Relaxed surfaces of AgCdS3Ba3F3 (C222)

Miller indices refer to the conventional cell with roughly a = 17.6 Å, b = 5.9 Å, c = 9.2 Å. A slab's termination, or an adsorbate's site, needn't be the most stable one. Unless it was free, the lattice is the bulk crystal's, which may come from another functional.

A (312) slab (8 Ag, 24 Ba, 8 Cd, 24 F and 24 S atoms), relaxed in r2SCAN with the first 44 atoms held:
88
Lattice="12.6336 0 0 4.2636 12.5857 0 0 0 26.8292" pbc="T T F"
Cd 6.313 9.8 11.029
F 2.171 3.57 11.1
F 6.376 3.566 11.095
F 10.6 3.574 11.104
Ag 10.62 9.863 11.1
Cd 14.926 9.927 11.17
S 6.416 12.386 11.546
Ba 2.183 6.146 11.587
Ba 6.395 6.123 11.634
Ba 10.608 6.172 11.616
S 14.844 12.455 11.599
S 10.638 12.501 11.673
Ba 8.488 2.426 12.13
Ba 4.258 2.39 12.162
Ba 12.718 2.391 12.163
S 4.303 8.68 12.165
S 8.428 8.689 12.151
S 12.811 8.695 12.158
F 4.281 4.974 12.658
F 8.51 4.985 12.671
F 12.712 4.979 12.664
Ag 8.527 11.272 12.664
Cd 10.498 0.032 14.158
Ag 2.171 0.095 14.229
F 2.191 6.384 14.224
F 6.415 6.392 14.233
F 10.62 6.388 14.229
Cd 6.478 0.159 14.299
S 10.601 2.618 14.675
S 6.395 2.688 14.728
Ba 6.423 8.99 14.745
Ba 10.632 8.964 14.717
S 2.19 2.733 14.803
Ba 14.844 8.941 14.763
Ba 4.303 5.244 15.259
Ba 8.533 5.209 15.292
Ba 12.706 5.208 15.291
S 4.243 11.507 15.28
S 8.626 11.513 15.287
S 12.751 11.498 15.295
Ag 12.712 1.504 15.794
F 4.325 7.803 15.8
F 8.527 7.797 15.794
F 12.73 7.792 15.787
F 2.164 0.876 7.938
F 6.359 0.763 7.981
F 10.564 0.816 7.982
Cd 6.429 7.366 8.278
Cd 10.396 7.352 8.267
S 10.655 9.745 8.466
S 6.391 9.767 8.474
Ba 6.365 3.225 8.565
Ba 10.573 3.296 8.583
Ba 2.148 3.359 8.569
S 8.417 5.821 8.567
Ag 3.283 7.801 8.561
S 14.812 9.873 8.564
S 4.472 5.753 8.738
S 12.438 5.844 8.839
Ba 8.531 12.12 9.029
Ba 4.316 12.208 8.975
Ba 12.706 12.131 9.095
F 4.235 2.221 9.423
F 8.47 2.208 9.448
F 12.703 2.239 9.42
Ag 12.903 8.372 9.449
F 6.417 9.19 17.367
F 10.632 9.182 17.379
F 14.853 9.222 17.385
Cd 6.344 3.009 17.674
Cd 2.397 3.075 17.666
S 2.169 5.614 17.748
S 6.421 5.583 17.711
Ba 6.477 11.824 17.941
S 10.62 5.719 17.97
Ba 10.63 11.831 18.047
Ba 14.841 11.954 18.003
S 4.315 1.665 18.329
Ba 4.31 7.982 18.303
Ba 8.499 7.993 18.314
Ba 12.762 8.046 18.311
S 12.948 1.63 18.401
Ag 9.296 3.716 18.409
Ag 12.065 3.826 18.405
S 8.28 1.601 18.588
F 4.321 10.563 18.897
F 12.775 10.56 18.941
F 8.521 10.51 18.96

A (011) slab (10 Ag, 30 Ba, 10 Cd, 30 F and 30 S atoms), relaxed in r2SCAN:
110
Lattice="11.0776 0 0 0 17.9221 0 0 0 26.7376" pbc="T T F"
S 0.718 1.374 8.043
S 0.326 7.176 7.971
S 0.782 13.286 8.017
Ba 5.965 4.499 8.062
Ba 6.102 16.542 8.053
Ag 9.484 1.453 8.292
F 3.918 5.821 8.294
F 4.104 15.083 8.301
F 4.037 17.818 8.324
F 4.033 3.049 8.386
F 4.307 9.098 8.378
Ba 6.438 10.513 8.416
F 4.296 11.843 8.351
Cd 9.566 12.927 8.418
S 7.207 7.381 8.65
Ba 2.176 10.489 8.629
S 7.268 13.633 8.639
Ba 1.826 16.393 8.63
Ba 1.786 4.283 8.654
Ag 10.139 9.041 8.718
S 7.177 1.636 8.799
Cd 9.304 6.156 8.889
S 9.452 10.752 10.157
Ba 4.398 7.407 10.284
Ba 4.407 13.496 10.285
Ba 4.366 1.414 10.352
S 9.95 4.386 10.505
S 9.971 16.196 10.546
Ag 8.071 17.905 10.698
F 2.317 2.932 10.836
F 2.338 5.842 10.813
F 2.313 8.959 10.783
F 2.422 11.839 10.849
F 2.349 14.926 10.818
F 2.371 17.78 10.844
Ag 7.935 8.602 10.886
Cd 7.875 14.762 10.94
Cd 7.815 3.02 10.988
Ba 0.264 1.332 11.241
S 5.848 16.382 11.198
S 5.744 4.481 11.27
Ba 0.364 7.355 11.348
Ba 0.338 13.375 11.305
S 5.704 10.439 11.392
S 8.46 1.463 12.933
Ba 2.873 4.343 12.91
Ba 2.952 10.397 12.991
S 8.452 13.37 13.008
Ba 2.923 16.362 12.953
S 8.478 7.34 13.054
F 0.766 2.888 13.369
F 0.766 5.844 13.369
Cd 6.305 5.843 13.369
Ag 6.305 8.832 13.369
F 0.766 8.927 13.369
F 0.766 11.803 13.369
Cd 6.305 12.067 13.369
F 0.766 14.858 13.369
F 0.766 17.795 13.369
Ag 6.305 17.914 13.369
S 4.131 7.34 13.684
Ba 9.657 10.397 13.747
S 4.158 13.37 13.729
S 4.15 1.463 13.804
Ba 9.737 4.343 13.827
Ba 9.687 16.362 13.784
S 6.906 10.439 15.346
Ba 1.168 7.355 15.389
Ba 1.194 13.375 15.432
Ba 1.268 1.332 15.497
S 6.865 4.481 15.468
S 6.762 16.382 15.539
Cd 4.795 3.02 15.75
Cd 4.734 14.762 15.798
F 10.293 2.932 15.901
F 10.271 5.842 15.924
Ag 4.674 8.602 15.852
F 10.187 11.839 15.889
F 10.26 14.926 15.92
F 10.239 17.78 15.893
F 10.297 8.959 15.955
Ag 4.538 17.905 16.04
S 2.66 4.386 16.233
S 2.638 16.196 16.192
Ba 8.244 1.414 16.386
Ba 8.212 7.407 16.454
Ba 8.202 13.496 16.453
S 3.157 10.752 16.58
Cd 3.305 6.156 17.849
S 5.432 1.636 17.938
Ag 2.47 9.041 18.02
Ba 10.824 4.283 18.084
S 5.403 7.381 18.088
Ba 10.434 10.489 18.108
S 5.342 13.633 18.099
Ba 10.784 16.393 18.108
Ba 6.172 10.513 18.321
Cd 3.043 12.927 18.32
Ag 3.125 1.453 18.446
F 8.577 3.049 18.352
F 8.692 5.821 18.444
F 8.302 9.098 18.36
F 8.314 11.843 18.386
F 8.506 15.083 18.436
F 8.573 17.818 18.414
S 0.814 1.374 18.695
Ba 6.644 4.499 18.675
S 0.75 13.286 18.721
Ba 6.507 16.542 18.684
S 1.206 7.176 18.767

A (111) slab (6 Ag, 18 Ba, 6 Cd, 18 F and 18 S atoms), relaxed in r2SCAN with the first 22 atoms held:
66
Lattice="9.4399 0 0 -1.8669 10.9192 0 0 0 29.4866" pbc="T T F"
Ba 0.986 0.494 12.727
F 8.533 2.296 12.735
S 5.767 9.63 12.792
F 1.949 2.784 13.545
Cd 0.876 8.22 13.505
Ba 0.053 4.586 13.551
S 2.809 6.424 13.579
F 4.773 3.267 14.346
Ag 3.839 8.727 14.346
S 1.911 10.523 14.273
Ba 6.639 1.426 14.368
F 7.596 3.75 15.147
Ba 5.714 5.588 15.121
S -0.881 7.363 15.168
Cd 6.802 9.233 15.187
S 0.053 0.626 15.938
Ba 2.906 2.388 15.964
F 1.012 4.238 15.957
S 4.869 8.329 16.739
F 3.839 4.721 16.759
Ba 1.964 6.575 16.759
Ag 2.906 10.181 16.759
F -0.854 10.369 7.918
S 7.876 6.877 8.002
Ba 0.958 8.576 8.107
Ag 6.095 5.383 8.355
F 1.876 10.784 8.723
Ba 2.031 1.681 8.754
S 4.513 3.657 8.773
Cd 2.99 5.564 9.345
S 3.78 7.847 9.429
Ba 6.659 9.451 9.5
F 6.755 0.341 9.582
F 0.055 0.94 10.239
Ba 7.485 2.663 10.315
S 0.916 4.479 10.27
Cd -0.941 6.345 10.411
F 2.88 1.357 11.119
S 0.039 8.668 11.132
Ba 2.951 10.435 11.098
Ag 4.835 7.222 11.794
F 5.697 1.839 11.936
Ba 3.845 3.651 12.015
S 6.686 5.408 11.952
S 5.706 1.754 17.318
F 6.688 5.255 17.525
Ba 8.506 3.371 17.555
Cd 0.959 0.221 18.339
F 0.071 5.715 18.386
Ba 7.611 7.502 18.454
S 1.039 9.405 18.485
Ba 4.882 4.367 19.133
Ag 4.975 0.578 19.224
S 1.808 2.614 19.168
F 2.867 6.113 19.28
F 5.671 6.681 19.928
Ba 3.921 8.398 20.033
S 6.898 10.248 20.166
Cd 7.322 1.276 20.722
S 7.569 3.656 20.684
Ba 0.829 5.31 20.76
F -0.739 7.272 20.828
Ag 3.155 1.716 20.867
Ba 0.295 9.404 21.492
F 2.017 7.564 21.649
S 4.912 0.302 21.699

A (112) slab (6 Ag, 18 Ba, 6 Cd, 18 F and 18 S atoms), relaxed in r2SCAN with the first 29 atoms held:
66
Lattice="9.4399 0 0 -3.7339 14.6463 0 0 0 26.0572" pbc="T T F"
Ba 4.773 3.223 10.942
F 5.706 5.689 10.925
Ag 3.839 13.012 10.925
S 2.809 10.586 10.96
S 1.92 1.551 11.499
F -0.907 6.409 11.523
Ba 0.053 8.84 11.539
Cd -2.638 13.767 11.552
Ba 0.986 4.705 12.11
F 1.949 7.137 12.127
S -0.881 11.995 12.15
Ag 6.64 0.534 12.724
F 4.773 7.857 12.724
Ba 5.714 10.304 12.691
S 7.634 3.043 12.758
F -1.844 8.577 13.322
S 4.869 13.425 13.316
Ba 6.639 6.126 13.351
Cd 2.743 1.947 13.897
S 3.778 4.375 13.863
F 1.012 9.305 13.926
Ba 1.964 11.775 13.912
Ag 5.706 2.703 14.524
Ba 2.906 7.56 14.541
F 3.839 10.026 14.524
S 4.676 0.276 14.558
S 0.053 5.888 15.097
F 6.666 10.746 15.122
Ba -1.814 13.177 15.138
F 0.939 2.006 7.937
Ba 1.913 4.298 8.028
S -0.072 11.861 7.99
Cd -0.325 9.454 8.156
S 0.948 7.368 8.433
F 3.729 2.701 8.511
Ba 2.846 0.27 8.619
F 6.705 3.524 9.151
Ba 7.622 5.902 9.229
Ag -2.777 11.268 9.178
S 5.79 13.503 9.235
S 6.811 8.879 9.504
F 0.052 4.164 9.693
Ba 8.424 1.701 9.771
F 2.942 5.048 10.192
Cd 1.01 12.284 10.241
S 5.611 0.106 10.328
Ba 3.781 7.602 10.333
Cd 8.517 3.509 15.209
Ba -0.858 8.906 15.726
S 1.104 1.918 15.807
F 0.001 11.474 15.824
Cd 1.955 4.467 16.107
S 5.763 7.546 16.114
Ba 7.705 0.06 16.289
F 2.915 12.302 16.327
Ba 4.735 10.397 16.833
S 6.73 3.055 16.885
Ag 5.396 5.256 16.929
F 5.68 12.881 16.897
Ba 4.034 1.606 17.493
S 1.889 9.159 17.548
F -0.726 13.854 17.516
Ag 2.598 6.942 18.02
Ba 1.05 12.162 18.002
F 2.111 14.458 18.139
S 3.193 4.627 18.208

A (201) slab (8 Ag, 24 Ba, 8 Cd, 24 F and 24 S atoms), relaxed in r2SCAN with the first 36 atoms held:
88
Lattice="11.8739 0 0 -2.9685 12.9525 0 0 0 28.861" pbc="T T F"
Ag 0 0.553 12.237
Ag 2.968 0.553 12.237
Ag 5.937 0.553 12.237
Ag 8.905 0.553 12.237
S 1.541 2.769 12.202
S 7.478 2.769 12.202
S -1.427 11.29 12.271
S 4.51 11.29 12.271
Ba 4.466 3.806 13.305
Ba 10.402 3.806 13.305
F 0 5.988 13.324
F 2.968 5.99 13.322
F 5.937 5.988 13.324
F 8.905 5.99 13.322
Ba -1.484 8.141 13.302
Ba 4.453 8.141 13.302
S 1.484 9.256 14.37
S 7.421 9.256 14.37
S 4.396 0.613 14.452
S 10.333 0.613 14.452
Cd 0 11.346 14.491
Cd 5.937 11.346 14.491
Ba 1.471 1.76 15.441
Ba 7.408 1.76 15.441
F 0 3.93 15.472
F 2.968 3.93 15.472
F 5.937 3.93 15.472
F 8.905 3.93 15.472
Ba 1.471 6.1 15.503
Ba 7.408 6.1 15.503
S -1.541 7.246 16.492
S 4.396 7.246 16.492
Cd 2.968 9.466 16.453
Cd 8.905 9.466 16.453
S -1.484 11.556 16.574
S 4.453 11.556 16.574
S 1.65 2.341 7.888
Cd 0.659 4.505 8.108
S 1.309 6.818 8.051
Ba 4.169 7.945 8.98
Ba -1.307 8.2 8.978
F 5.75 10.073 8.968
F 9.002 10.274 8.981
F 2.968 10.183 9.062
F -0.051 10.35 9.066
Ba 4.381 12.185 9.207
Ba -1.467 12.452 9.169
Cd 3.388 2.786 9.649
S 10.302 4.847 9.818
S 10.262 0.297 9.943
S 4.505 0.484 10.062
Cd 9.563 2.599 10.178
S 4.459 4.939 10.212
F 5.918 7.981 11.01
F 8.894 7.976 10.997
Ba 7.415 10.15 11.007
Ba 7.373 5.804 11.188
Ba 1.506 5.882 11.2
F -0.011 8.099 11.169
F 2.935 8.107 11.181
Ba 1.47 10.297 11.159
F 8.898 1.845 17.588
F 0.003 1.87 17.643
Ba 4.425 4.139 17.602
Ba 10.39 4.051 17.611
F 5.92 1.962 17.748
Ba 7.474 12.638 17.671
F 2.94 1.952 17.82
Ba 1.495 12.747 17.822
Ag 6.277 7.423 18.284
Ag 2.118 7.342 18.715
S 7.55 9.552 18.652
S 1.787 9.696 18.742
S 1.575 4.989 18.804
Ag 9.31 7.373 18.756
S 7.264 5.128 18.923
Ba 4.641 10.583 19.582
Ba -1.297 10.467 19.668
F -2.814 12.525 19.701
F 5.967 12.655 19.741
Ba 7.592 1.846 19.776
F 3.181 12.678 19.808
Ba 1.248 1.831 19.853
F -0.068 12.744 19.895
Ag -0.03 6.275 20.11
S 10.241 3.082 20.76
Cd 9.136 5.251 20.764
S 10.086 7.514 21.181

A (021) slab (8 Ag, 24 Ba, 8 Cd, 24 F and 24 S atoms), relaxed in r2SCAN with the first 34 atoms held:
88
Lattice="13.2883 0 0 1.2024 13.2338 0 0 0 27.1175" pbc="T T F"
S 8.286 9.677 11.613
S 3.167 0.783 11.722
S 12.382 5.24 11.662
F 6.626 2.018 12.144
F 4.617 4.217 12.144
F 2.609 6.416 12.144
F 13.869 8.637 12.144
F 11.863 10.834 12.144
F 9.857 13.03 12.144
S 8.169 5.35 12.567
S 4.098 9.81 12.626
S 12.136 1.057 12.675
Ba 9.054 2.201 13.093
Ba 5.072 6.635 13.091
Ba 1.018 11.062 13.066
Ag 1.326 1.211 13.559
Cd 12.51 3.516 13.559
Ag 8.572 7.828 13.559
Cd 4.634 12.14 13.559
Ba 0.844 6.838 14.025
Ba 10.076 11.205 14.027
Ba 4.832 2.409 14.051
S 1.704 3.666 14.442
S 7.002 12.463 14.492
S 11.076 8.005 14.551
F 9.315 0.405 14.973
F 7.287 2.626 14.973
F 5.28 4.822 14.973
F 3.274 7.019 14.973
F 1.246 9.24 14.973
F 12.526 11.439 14.973
S 2.789 12.573 15.396
S 10.804 3.799 15.455
S 6.756 8.28 15.505
Ba 12.679 5.561 8.458
Ba 8.6 9.822 8.528
Ba 3.586 1.079 8.564
S 0.557 2.525 8.747
S 9.793 6.78 8.912
S 5.703 11.274 8.938
F 1.739 5.786 9.233
F 10.961 10.142 9.235
F 9.123 12.196 9.184
Ag 0.321 0.226 9.305
F 5.918 1.452 9.261
F 3.991 3.428 9.276
F 13.168 7.809 9.287
S 1.209 11.211 9.843
S 9.649 2.628 9.911
S 5.376 7.09 9.926
Ba 11.461 12.459 10.141
Ba 6.354 3.829 10.21
Ba 2.286 8.157 10.16
Ag 3.616 11.677 10.418
Cd 12.068 2.48 10.521
Ag 7.827 7.154 10.599
Cd 5.808 9.461 10.739
Cd 9.898 5.034 10.754
Ba 2.285 4.066 11.074
Ba 11.456 8.456 11.121
Ba 7.483 12.874 11.08
Ba 7.652 4.946 16.018
Ba 11.661 0.514 16.148
Ba 3.595 9.335 16.052
Ag 9.199 7.977 16.175
Cd 11.471 6.119 16.338
Cd 7.272 10.667 16.373
Ag 1.047 2.767 16.57
Cd 5.105 13.155 16.636
Ba 12.87 9.614 16.929
Ba 7.628 1.032 17.034
Ba 3.48 5.238 16.958
S 4.593 2.151 17.209
S 13.709 6.526 17.211
S 9.602 11.091 17.356
F 5.942 5.582 17.843
F 10.007 1.23 17.947
F 8.333 3.363 17.877
F 4.056 7.599 17.912
F 1.951 10 17.883
F 13.333 11.947 17.902
S 5.41 11.08 18.098
S 13.389 1.923 18.546
S 9.532 6.659 18.452
Ba 10.776 3.511 18.619
Ba 6.395 7.856 18.595
Ag 9.746 9.052 18.559
Ba 2.363 12.321 18.692
